Relaxed structures from a DFT study of Si substituting for Al at the Σ7 (321)[-111] symmetric tilt grain boundary in CsCl-type NiAl

They can include metastable forms and reference structures, such as a clean host or a free molecule. Learned potentials proposed many of the starting structures, and made any amorphous part.

A slab (Al101Ni102Si), relaxed in r2SCAN with the first 30 atoms held:
204
Lattice="8.267 -6.1864 0 6.6136 6.1864 0 0 0 38.38" pbc="T T F"
Al 2.469 1.008 17.353
Al 7.429 1.008 17.353
Al 12.389 1.008 17.353
Ni 3.372 -1.266 17.664
Ni 8.333 -1.266 17.664
Ni 13.293 -1.266 17.664
Al 5.861 -1.213 17.665
Al 10.822 -1.213 17.665
Al 7.515 4.973 17.665
Ni 8.164 -5.253 17.869
Ni 4.858 0.933 17.869
Ni 9.818 0.933 17.869
Al 9.157 -3.253 18.703
Ni 6.627 -3.219 18.742
Al 5.85 2.933 18.703
Al 10.81 2.933 18.703
Ni 3.32 2.967 18.742
Ni 8.281 2.967 18.742
Ni 4.914 -1.077 19.807
Ni 9.875 -1.077 19.807
Al 2.439 -1.022 19.806
Al 7.399 -1.022 19.806
Al 12.36 -1.022 19.806
Ni 6.568 5.109 19.807
Al 7.417 -4.951 20.29
Al 4.11 1.235 20.29
Al 9.071 1.235 20.29
Ni 1.628 1.28 20.394
Ni 6.588 1.28 20.394
Ni 11.548 1.28 20.394
Al 2.546 0.944 6.487
Al 7.506 0.944 6.487
Al 12.467 0.943 6.487
Ni 8.288 -5.303 6.646
Ni 4.981 0.883 6.646
Ni 9.941 0.883 6.646
Al 5.888 -1.257 7.113
Al 10.848 -1.257 7.113
Al 7.542 4.929 7.113
Ni 3.403 -1.179 7.311
Ni 8.363 -1.179 7.311
Ni 13.323 -1.179 7.311
Al 9.189 -3.422 7.82
Al 5.882 2.765 7.82
Al 10.842 2.765 7.82
Ni 6.74 -3.413 7.937
Ni 3.433 2.773 7.937
Ni 8.393 2.774 7.937
Al 4.208 0.541 8.791
Al 9.169 0.541 8.791
Al 14.129 0.541 8.791
Ni 1.72 0.553 8.775
Ni 6.68 0.553 8.775
Ni 11.64 0.553 8.775
Al 2.571 -1.677 9.488
Ni 5.059 -1.708 9.463
Al 7.531 -1.677 9.488
Ni 10.019 -1.708 9.463
Al 12.491 -1.677 9.488
Ni 6.713 4.479 9.463
Al 5.895 -3.88 10.235
Al 2.589 2.307 10.235
Al 7.549 2.306 10.235
Ni 8.39 -3.879 10.258
Ni 5.084 2.308 10.258
Ni 10.044 2.308 10.257
Al 0.907 0.08 11.031
Ni 3.385 0.081 11.031
Al 5.867 0.08 11.031
Ni 8.345 0.081 11.031
Al 10.827 0.08 11.031
Ni 13.305 0.081 11.031
Al 4.228 -2.114 11.798
Ni 6.705 -2.129 11.772
Al 9.188 -2.114 11.798
Ni 11.665 -2.129 11.772
Al 5.882 4.072 11.798
Ni 8.358 4.058 11.772
Ni 9.999 -4.316 12.544
Ni 6.692 1.87 12.544
Ni 11.652 1.87 12.544
Al 7.527 -4.33 12.554
Al 4.22 1.856 12.553
Al 9.18 1.856 12.553
Al 2.592 -0.36 13.29
Al 7.552 -0.36 13.29
Al 12.512 -0.36 13.29
Ni 5.079 -0.337 13.335
Ni 10.04 -0.336 13.335
Ni 6.733 5.85 13.335
Al 5.885 -2.558 14.078
Ni 8.365 -2.602 14.127
Al 10.845 -2.558 14.078
Ni 5.058 3.585 14.127
Al 7.538 3.629 14.078
Ni 10.018 3.585 14.127
Ni 6.634 -4.76 14.835
Ni 3.327 1.427 14.834
Ni 8.287 1.427 14.834
Al 9.156 -4.796 14.897
Al 5.85 1.391 14.897
Al 10.81 1.391 14.897
Ni 1.854 -0.791 15.54
Ni 6.814 -0.791 15.54
Ni 11.775 -0.791 15.54
Al 4.277 -0.73 15.575
Al 9.237 -0.73 15.575
Al 5.93 5.457 15.575
Ni 5.026 -3.039 16.346
Ni 9.987 -3.039 16.346
Ni 6.68 3.148 16.346
Al 7.508 -3.149 16.428
Al 4.201 3.037 16.428
Al 9.161 3.037 16.428
Al 4.007 -2.751 21.326
Ni 6.445 -2.78 21.259
Al 8.968 -2.75 21.326
Ni 11.405 -2.779 21.26
Al 5.661 3.436 21.327
Ni 8.099 3.406 21.26
Al 0.784 -0.503 21.992
Ni 3.28 -0.48 21.967
Al 5.745 -0.502 21.992
Ni 8.241 -0.478 21.967
Al 10.705 -0.501 21.992
Ni 13.201 -0.478 21.968
Ni 8.152 -4.515 22.725
Ni 4.845 1.672 22.727
Ni 9.807 1.672 22.728
Al 2.381 1.668 22.75
Al 7.341 1.669 22.753
Al 12.301 1.669 22.752
Ni 4.889 -2.287 23.543
Al 7.352 -2.288 23.514
Ni 9.85 -2.286 23.542
Al 12.313 -2.287 23.516
Ni 6.544 3.902 23.545
Al 9.006 3.898 23.517
Ni 1.589 -0.089 24.285
Al 4.06 -0.081 24.292
Ni 6.55 -0.089 24.287
Al 9.021 -0.079 24.293
Ni 11.51 -0.085 24.287
Al 13.981 -0.078 24.294
Al 8.997 -4.07 25.031
Ni 3.212 2.121 25.05
Al 5.692 2.12 25.035
Al 10.653 2.12 25.04
Ni 6.521 -4.062 25.053
Ni 8.176 2.123 25.056
Ni 8.191 -1.851 25.81
Ni 3.229 -1.85 25.817
Al 5.709 -1.847 25.833
Al 10.671 -1.844 25.829
Ni 4.885 4.344 25.816
Al 7.364 4.341 25.834
Ni 8.174 -5.824 26.605
Al 2.393 0.358 26.59
Ni 4.863 0.359 26.597
Al 7.356 0.36 26.585
Ni 9.83 0.363 26.602
Al 12.316 0.366 26.592
Ni 4.844 -3.615 27.337
Al 7.332 -3.62 27.343
Ni 9.796 -3.62 27.309
Al 4.025 2.568 27.329
Ni 6.494 2.572 27.323
Al 8.986 2.563 27.345
Al 4.06 -1.4 28.146
Ni 6.551 -1.396 28.134
Al 9.019 -1.4 28.134
Ni 11.516 -1.389 28.129
Al 5.713 4.786 28.145
Ni 8.204 4.788 28.14
Al 9.009 -5.38 28.887
Ni 3.24 0.774 28.921
Al 5.705 0.801 28.858
Ni 8.179 0.761 28.911
Al 10.655 0.803 28.891
Ni 13.15 0.777 28.918
Al 10.629 -3.156 29.545
Al 5.672 -3.153 29.591
Ni 8.151 -3.159 29.599
Ni 4.833 2.999 29.591
Al 7.324 3.004 29.582
Ni 9.797 3.024 29.601
Ni 9.877 -0.949 30.448
Ni 6.579 5.255 30.443
Ni 4.896 -0.872 30.485
Al 2.406 -0.956 30.556
Al 7.359 -0.951 30.562
Al 12.323 -0.96 30.566
Si 4.066 1.245 31.13
Ni 1.646 1.295 31.051
Ni 6.461 1.282 31.065
Ni 11.5 1.293 31.059
Al 7.388 -4.974 31.261
Al 9.004 1.21 31.256
Ni 11.461 -2.926 31.69
Ni 6.466 -2.841 31.732
Ni 8.111 3.349 31.723
Al 4.028 -2.781 31.888
Al 9.003 -2.779 31.878
Al 5.688 3.432 31.879

A slab (Al101Ni102Si), relaxed in r2SCAN with the first 30 atoms held:
204
Lattice="8.267 -6.1864 0 6.6136 6.1864 0 0 0 38.38" pbc="T T F"
Al 2.469 1.008 17.353
Al 7.429 1.008 17.353
Al 12.389 1.008 17.353
Ni 3.372 -1.266 17.664
Ni 8.333 -1.266 17.664
Ni 13.293 -1.266 17.664
Al 5.861 -1.213 17.665
Al 10.822 -1.213 17.665
Al 7.515 4.973 17.665
Ni 8.164 -5.253 17.869
Ni 4.858 0.933 17.869
Ni 9.818 0.933 17.869
Al 9.157 -3.253 18.703
Ni 6.627 -3.219 18.742
Al 5.85 2.933 18.703
Al 10.81 2.933 18.703
Ni 3.32 2.967 18.742
Ni 8.281 2.967 18.742
Ni 4.914 -1.077 19.807
Ni 9.875 -1.077 19.807
Al 2.439 -1.022 19.806
Al 7.399 -1.022 19.806
Al 12.36 -1.022 19.806
Ni 6.568 5.109 19.807
Al 7.417 -4.951 20.29
Al 4.11 1.235 20.29
Al 9.071 1.235 20.29
Ni 1.628 1.28 20.394
Ni 6.588 1.28 20.394
Ni 11.548 1.28 20.394
Al 7.511 0.933 6.518
Al 12.476 0.942 6.496
Al 2.547 0.952 6.459
Ni 8.305 -5.307 6.646
Ni 9.95 0.868 6.662
Ni 4.962 0.868 6.758
Al 5.915 -1.286 7.081
Al 10.867 -1.275 7.134
Al 7.572 4.938 7.129
Ni 8.376 -1.192 7.318
Ni 13.341 -1.173 7.321
Ni 3.443 -1.116 7.383
Al 9.204 -3.432 7.83
Al 5.912 2.787 7.806
Al 10.848 2.774 7.816
Ni 6.751 -3.417 7.939
Ni 8.407 2.773 7.941
Ni 3.462 2.722 7.974
Si 4.202 0.545 8.828
Ni 6.614 0.536 8.79
Al 9.159 0.536 8.798
Al 14.152 0.542 8.794
Ni 1.792 0.556 8.783
Ni 11.646 0.554 8.779
Al 2.561 -1.696 9.504
Ni 5.046 -1.655 9.454
Al 7.53 -1.679 9.492
Ni 10.02 -1.71 9.469
Al 12.496 -1.68 9.492
Ni 6.713 4.475 9.47
Al 5.892 -3.869 10.229
Ni 5.061 2.258 10.222
Al 7.54 2.297 10.233
Ni 8.39 -3.881 10.26
Al 2.58 2.316 10.255
Ni 10.043 2.305 10.254
Al 0.914 0.079 11.03
Ni 3.409 0.091 10.981
Ni 8.341 0.079 11.035
Al 10.829 0.081 11.032
Ni 13.31 0.081 11.028
Al 5.878 0.074 11.054
Al 4.226 -2.115 11.799
Ni 6.702 -2.13 11.777
Al 9.186 -2.113 11.805
Ni 11.663 -2.126 11.778
Al 5.876 4.061 11.791
Ni 8.351 4.053 11.775
Ni 6.691 1.867 12.547
Ni 11.654 1.873 12.54
Al 7.527 -4.331 12.554
Ni 9.996 -4.315 12.552
Al 4.219 1.856 12.554
Al 9.181 1.855 12.553
Al 2.595 -0.359 13.278
Al 7.555 -0.362 13.297
Al 12.515 -0.359 13.288
Ni 5.079 -0.336 13.339
Ni 10.042 -0.336 13.339
Ni 6.737 5.847 13.332
Al 5.884 -2.559 14.079
Ni 8.365 -2.604 14.133
Al 10.846 -2.557 14.081
Ni 5.059 3.584 14.122
Al 7.538 3.627 14.078
Ni 10.018 3.587 14.124
Ni 6.636 -4.761 14.834
Ni 3.327 1.423 14.833
Ni 8.29 1.425 14.838
Al 9.156 -4.799 14.898
Al 5.85 1.39 14.899
Al 10.812 1.393 14.894
Ni 1.855 -0.793 15.536
Ni 6.816 -0.793 15.542
Ni 11.776 -0.79 15.54
Al 4.277 -0.731 15.575
Al 9.239 -0.73 15.576
Al 5.931 5.455 15.573
Ni 5.026 -3.039 16.347
Ni 9.987 -3.04 16.348
Ni 6.68 3.148 16.346
Al 7.508 -3.151 16.43
Al 4.202 3.037 16.427
Al 9.162 3.038 16.428
Al 4.008 -2.751 21.327
Ni 6.446 -2.78 21.26
Al 8.968 -2.751 21.327
Ni 11.406 -2.78 21.26
Al 5.662 3.436 21.327
Ni 8.099 3.406 21.26
Al 0.785 -0.502 21.992
Ni 3.281 -0.479 21.967
Al 5.745 -0.502 21.992
Ni 8.241 -0.479 21.967
Al 10.706 -0.502 21.992
Ni 13.202 -0.479 21.967
Ni 8.153 -4.515 22.727
Ni 4.846 1.671 22.727
Ni 9.807 1.671 22.727
Al 2.382 1.668 22.752
Al 7.342 1.668 22.752
Al 12.302 1.668 22.752
Ni 4.891 -2.286 23.543
Al 7.354 -2.288 23.515
Ni 9.851 -2.286 23.543
Al 12.314 -2.288 23.516
Ni 6.544 3.9 23.543
Al 9.007 3.899 23.515
Ni 1.59 -0.088 24.286
Al 4.061 -0.08 24.293
Ni 6.55 -0.088 24.286
Al 9.021 -0.08 24.293
Ni 11.51 -0.088 24.286
Al 13.981 -0.08 24.293
Al 9 -4.068 25.035
Al 5.694 2.118 25.035
Al 10.654 2.118 25.035
Ni 6.523 -4.063 25.051
Ni 3.216 2.123 25.052
Ni 8.177 2.123 25.051
Ni 3.231 -1.85 25.814
Al 5.712 -1.847 25.832
Ni 8.192 -1.85 25.814
Al 10.672 -1.847 25.832
Ni 4.885 4.337 25.814
Al 7.365 4.34 25.832
Ni 8.176 -5.825 26.602
Al 2.396 0.36 26.588
Ni 4.87 0.362 26.602
Al 7.356 0.36 26.588
Ni 9.83 0.362 26.602
Al 12.317 0.36 26.588
Ni 4.846 -3.622 27.323
Al 7.337 -3.621 27.339
Ni 9.806 -3.622 27.323
Al 4.03 2.565 27.339
Ni 6.5 2.565 27.324
Al 8.99 2.565 27.339
Al 4.062 -1.402 28.136
Ni 6.554 -1.398 28.135
Al 9.022 -1.402 28.136
Ni 11.514 -1.397 28.135
Al 5.715 4.785 28.136
Ni 8.208 4.789 28.135
Al 9.005 -5.382 28.884
Ni 3.229 0.773 28.905
Al 5.698 0.804 28.884
Ni 8.189 0.773 28.905
Al 10.658 0.804 28.884
Ni 13.149 0.773 28.905
Al 5.678 -3.171 29.576
Ni 8.151 -3.157 29.598
Al 10.638 -3.171 29.576
Ni 4.844 3.03 29.598
Al 7.331 3.015 29.576
Ni 9.804 3.03 29.598
Ni 4.91 -0.94 30.438
Ni 9.87 -0.94 30.438
Ni 6.564 5.247 30.438
Al 2.4 -0.944 30.556
Al 7.36 -0.944 30.556
Al 12.32 -0.944 30.556
Ni 1.573 1.298 31.058
Ni 6.533 1.298 31.058
Ni 11.494 1.298 31.058
Al 7.366 -4.971 31.259
Al 4.059 1.216 31.259
Al 9.019 1.216 31.259
Ni 6.456 -2.831 31.721
Ni 11.416 -2.831 31.721
Ni 8.11 3.356 31.721
Al 4.022 -2.768 31.886
Al 8.982 -2.768 31.886
Al 5.676 3.419 31.886

A slab (Al101Ni102Si), relaxed in r2SCAN with the first 30 atoms held:
204
Lattice="8.267 -6.1864 0 6.6136 6.1864 0 0 0 38.38" pbc="T T F"
Al 2.469 1.008 17.353
Al 7.429 1.008 17.353
Al 12.389 1.008 17.353
Ni 3.372 -1.266 17.664
Ni 8.333 -1.266 17.664
Ni 13.293 -1.266 17.664
Al 5.861 -1.213 17.665
Al 10.822 -1.213 17.665
Al 7.515 4.973 17.665
Ni 8.164 -5.253 17.869
Ni 4.858 0.933 17.869
Ni 9.818 0.933 17.869
Al 9.157 -3.253 18.703
Ni 6.627 -3.219 18.742
Al 5.85 2.933 18.703
Al 10.81 2.933 18.703
Ni 3.32 2.967 18.742
Ni 8.281 2.967 18.742
Ni 4.914 -1.077 19.807
Ni 9.875 -1.077 19.807
Al 2.439 -1.022 19.806
Al 7.399 -1.022 19.806
Al 12.36 -1.022 19.806
Ni 6.568 5.109 19.807
Al 7.417 -4.951 20.29
Al 4.11 1.235 20.29
Al 9.071 1.235 20.29
Ni 1.628 1.28 20.394
Ni 6.588 1.28 20.394
Ni 11.548 1.28 20.394
Al 2.549 0.943 6.489
Al 7.509 0.943 6.489
Al 12.469 0.943 6.489
Ni 8.29 -5.304 6.648
Ni 4.983 0.883 6.648
Ni 9.944 0.883 6.648
Al 5.891 -1.258 7.115
Al 10.851 -1.258 7.115
Al 7.544 4.929 7.115
Ni 3.406 -1.179 7.313
Ni 8.366 -1.179 7.313
Ni 13.326 -1.179 7.313
Al 9.191 -3.422 7.821
Al 5.885 2.764 7.821
Al 10.845 2.764 7.821
Ni 6.742 -3.414 7.938
Ni 3.435 2.773 7.938
Ni 8.395 2.773 7.938
Al 4.21 0.54 8.792
Al 9.171 0.54 8.792
Al 14.131 0.54 8.792
Ni 1.722 0.553 8.776
Ni 6.682 0.553 8.776
Ni 11.642 0.553 8.776
Al 2.573 -1.677 9.489
Ni 5.061 -1.708 9.464
Al 7.533 -1.677 9.489
Ni 10.021 -1.708 9.464
Al 12.493 -1.677 9.489
Ni 6.715 4.478 9.464
Al 5.897 -3.88 10.235
Al 2.59 2.306 10.235
Al 7.55 2.306 10.235
Ni 8.392 -3.879 10.258
Ni 5.085 2.307 10.258
Ni 10.045 2.307 10.258
Al 0.908 0.08 11.031
Ni 3.386 0.081 11.032
Al 5.869 0.08 11.031
Ni 8.346 0.081 11.032
Al 10.829 0.08 11.031
Ni 13.306 0.081 11.032
Al 4.229 -2.114 11.799
Ni 6.706 -2.129 11.773
Al 9.19 -2.114 11.799
Ni 11.666 -2.129 11.773
Al 5.883 4.072 11.799
Ni 8.359 4.057 11.773
Ni 10 -4.316 12.544
Ni 6.693 1.87 12.544
Ni 11.653 1.87 12.544
Al 7.528 -4.33 12.554
Al 4.221 1.856 12.554
Al 9.181 1.856 12.554
Al 2.592 -0.36 13.29
Al 7.552 -0.36 13.29
Al 12.513 -0.36 13.29
Ni 5.08 -0.336 13.336
Ni 10.04 -0.337 13.336
Ni 6.734 5.85 13.336
Al 5.885 -2.558 14.078
Ni 8.365 -2.602 14.127
Al 10.845 -2.558 14.079
Ni 5.058 3.585 14.127
Al 7.538 3.629 14.079
Ni 10.018 3.585 14.127
Ni 6.634 -4.76 14.835
Ni 3.328 1.426 14.835
Ni 8.288 1.426 14.835
Al 9.157 -4.796 14.897
Al 5.85 1.39 14.897
Al 10.81 1.391 14.897
Ni 1.854 -0.791 15.54
Ni 6.815 -0.791 15.54
Ni 11.775 -0.791 15.54
Al 4.277 -0.73 15.575
Al 9.237 -0.73 15.575
Al 5.931 5.457 15.575
Ni 5.027 -3.038 16.346
Ni 9.987 -3.038 16.346
Ni 6.68 3.148 16.346
Al 7.508 -3.149 16.428
Al 4.202 3.037 16.428
Al 9.162 3.037 16.428
Al 4.009 -2.751 21.327
Ni 6.447 -2.78 21.261
Al 8.969 -2.75 21.328
Ni 11.406 -2.781 21.259
Al 5.661 3.436 21.325
Ni 8.099 3.405 21.259
Al 0.786 -0.503 21.991
Ni 3.282 -0.478 21.968
Al 5.746 -0.503 21.992
Ni 8.242 -0.481 21.968
Al 10.707 -0.503 21.993
Ni 13.202 -0.479 21.966
Ni 8.154 -4.515 22.726
Ni 4.847 1.671 22.726
Ni 9.807 1.67 22.726
Al 2.383 1.669 22.751
Al 7.343 1.667 22.75
Al 12.303 1.667 22.754
Ni 4.892 -2.287 23.546
Al 7.355 -2.29 23.519
Ni 9.853 -2.287 23.545
Al 12.315 -2.288 23.513
Ni 6.547 3.898 23.538
Al 9.009 3.896 23.514
Ni 1.595 -0.09 24.282
Al 4.064 -0.078 24.294
Ni 6.552 -0.089 24.287
Al 9.022 -0.083 24.293
Ni 11.512 -0.091 24.29
Al 13.983 -0.08 24.291
Al 9.001 -4.069 25.033
Al 5.694 2.117 25.033
Ni 8.177 2.119 25.049
Al 10.655 2.117 25.035
Ni 6.524 -4.066 25.058
Ni 3.217 2.127 25.053
Ni 8.195 -1.852 25.819
Ni 3.234 -1.848 25.811
Al 5.717 -1.845 25.835
Al 10.676 -1.845 25.843
Ni 4.886 4.337 25.805
Al 7.369 4.339 25.822
Ni 8.179 -5.825 26.597
Al 2.399 0.36 26.584
Ni 4.872 0.364 26.604
Al 7.357 0.356 26.591
Ni 9.827 0.361 26.598
Al 12.316 0.358 26.592
Ni 4.845 -3.613 27.32
Al 7.333 -3.632 27.346
Ni 9.8 -3.627 27.318
Al 4.03 2.568 27.339
Ni 6.498 2.565 27.317
Al 8.988 2.566 27.335
Al 4.067 -1.401 28.138
Ni 6.561 -1.405 28.146
Al 9.03 -1.404 28.142
Al 5.733 4.779 28.105
Ni 8.209 4.79 28.124
Ni 11.538 -1.384 28.189
Al 9.004 -5.391 28.887
Ni 13.14 0.718 28.939
Ni 3.229 0.765 28.904
Al 5.697 0.81 28.887
Ni 8.192 0.766 28.91
Al 10.65 0.825 28.861
Al 5.679 -3.191 29.583
Ni 8.151 -3.169 29.596
Al 10.63 -3.192 29.555
Al 7.335 3.015 29.571
Ni 9.805 3.035 29.593
Ni 4.845 3.078 29.595
Ni 4.914 -0.941 30.443
Ni 9.958 -0.922 30.437
Ni 6.513 5.239 30.435
Si 12.345 -0.953 30.495
Al 2.393 -0.942 30.555
Al 7.376 -0.949 30.556
Ni 11.532 1.198 31.046
Ni 1.588 1.311 31.059
Ni 6.538 1.295 31.053
Al 4.06 1.252 31.246
Al 7.387 -4.976 31.27
Al 9.029 1.212 31.253
Ni 6.475 -2.844 31.718
Ni 11.463 -2.72 31.66
Ni 8.121 3.353 31.715
Al 4.046 -2.812 31.87
Al 9.01 -2.75 31.869
Al 5.692 3.42 31.888
